Relaxed structures: In0.3125Ga0.6875As0.25Sb0.75/In0.1875Al0.8125As0.25Sb0.75 on GaSb(001)

Each layer is strained to the substrate's lattice, and an alloy is one quasirandom cell.

Bulk In0.1875Al0.8125As0.25Sb0.75, strained in its (001) plane (13 Al, 4 As, 3 In and 12 Sb atoms), relaxed in r2SCAN+rVV10:
32
Lattice="8.6394 0 0 0 8.6394 0 0 0 12.2008" pbc="T T T"
In 0.099 0.1 0.746
Al 0.025 4.191 0.654
Al 4.295 4.177 0.683
Al 4.202 0.143 0.774
Sb 6.489 4.171 2.162
Sb 2.155 4.283 2.249
As 2.236 0.068 2.334
Sb 6.404 0.136 2.264
Al 2.19 6.579 3.671
Al 2.096 2.098 3.801
In 6.447 6.445 3.754
Al 6.576 2.187 3.901
As 0.037 2.229 5.231
Sb 4.311 2.16 5.32
Sb 0.105 6.412 5.302
Sb 4.211 6.495 5.406
In 0.01 0.115 6.83
Al 0.034 4.184 6.782
Al 4.309 0.045 6.914
Al 4.295 4.288 6.887
Sb 2.146 4.247 8.414
Sb 6.495 4.265 8.39
Sb 2.22 0.059 8.518
Sb 6.418 0.053 8.501
Al 2.174 6.446 9.895
Al 6.459 6.461 9.918
Al 2.173 2.187 10.087
Al 6.451 2.178 10.097
As 0.017 2.228 11.364
Sb 0.011 6.407 11.399
As 4.283 2.149 11.461
Sb 4.3 6.487 11.503

A superlattice of the two layers (19 Al, 12 As, 15 Ga, 14 In and 36 Sb atoms), relaxed in r2SCAN:
96
Lattice="8.6394 0 0 0 8.6394 0 0 0 36.7397" pbc="T T T"
Ga 0.013 4.234 0.569
Ga 4.312 4.33 0.712
In 8.626 0.056 0.762
Ga 4.326 8.628 0.814
Sb 2.123 4.292 2.134
As 2.254 0.019 2.154
Sb 6.516 4.407 2.183
As 6.382 8.557 2.223
In 6.439 2.059 3.747
In 2.15 6.573 3.721
Ga 6.47 6.605 3.745
In 2.211 2.061 3.762
Sb 0.013 2.014 5.412
Sb 4.379 6.519 5.388
Sb 8.561 6.628 5.375
Sb 4.319 2.137 5.529
In 8.622 4.316 6.932
Ga 4.331 4.362 6.911
Ga 4.246 8.614 7.024
Ga 0.094 0.009 7.074
As 2.192 0.007 8.471
Sb 6.467 0.01 8.482
Sb 2.271 4.322 8.521
Sb 6.362 4.299 8.55
Ga 2.198 6.6 9.889
Ga 2.278 2.052 9.978
Ga 6.449 6.502 9.969
Ga 6.341 2.123 10.052
Sb 8.629 2.186 11.404
Sb 0.016 6.449 11.375
As 4.313 2.072 11.494
Sb 4.308 6.536 11.468
Ga 4.322 4.221 12.781
Ga 8.625 4.332 12.907
Ga 4.328 0.057 13.026
In 8.605 8.62 13.107
Sb 2.199 4.314 14.306
As 2.274 0.007 14.411
Sb 6.423 4.386 14.404
As 6.344 8.572 14.519
In 2.202 2.098 15.952
In 6.424 2.083 16.032
In 2.249 6.545 15.967
Ga 6.381 6.57 15.981
Sb 8.559 6.456 17.495
Sb 0.033 2.187 17.638
Sb 4.389 6.536 17.748
Sb 4.268 2.114 17.777
Al 0.009 4.356 19.11
Al 4.31 4.314 19.201
In 0.092 8.598 19.278
Al 4.204 0.02 19.379
Sb 6.506 4.226 20.666
Sb 2.138 4.355 20.725
Sb 6.422 0.097 20.822
As 2.214 0.01 20.881
Al 2.182 6.567 22.243
Al 2.085 2.117 22.251
In 6.452 6.435 22.334
Al 6.591 2.206 22.372
As 0.044 2.243 23.71
Sb 4.308 2.174 23.773
Sb 0.108 6.407 23.86
Sb 4.208 6.489 23.951
In 0.013 0.138 25.326
Al 0.038 4.17 25.29
Al 4.309 0.07 25.394
Al 4.295 4.269 25.384
Sb 2.151 4.238 26.903
Sb 6.495 4.255 26.878
Sb 2.228 0.068 27.002
Sb 6.415 0.061 26.984
Al 2.181 6.445 28.363
Al 6.46 6.459 28.389
Al 2.176 2.188 28.566
Al 6.454 2.18 28.577
As 0.021 2.231 29.826
As 4.284 2.154 29.921
Sb 0.017 6.399 29.863
Sb 4.301 6.481 29.972
Al 0.034 4.182 31.32
Al 4.295 4.168 31.348
In 0.107 0.102 31.392
Al 4.201 0.15 31.415
Sb 6.492 4.153 32.813
Sb 6.403 0.152 32.881
Sb 2.161 4.263 32.919
As 2.244 0.085 32.97
In 6.443 6.457 34.34
Al 2.2 6.593 34.274
Al 2.104 2.08 34.487
Al 6.581 2.167 34.55
As 0.021 2.184 35.894
Sb 0.102 6.436 35.862
Sb 4.341 2.135 36
Sb 4.222 6.506 35.982
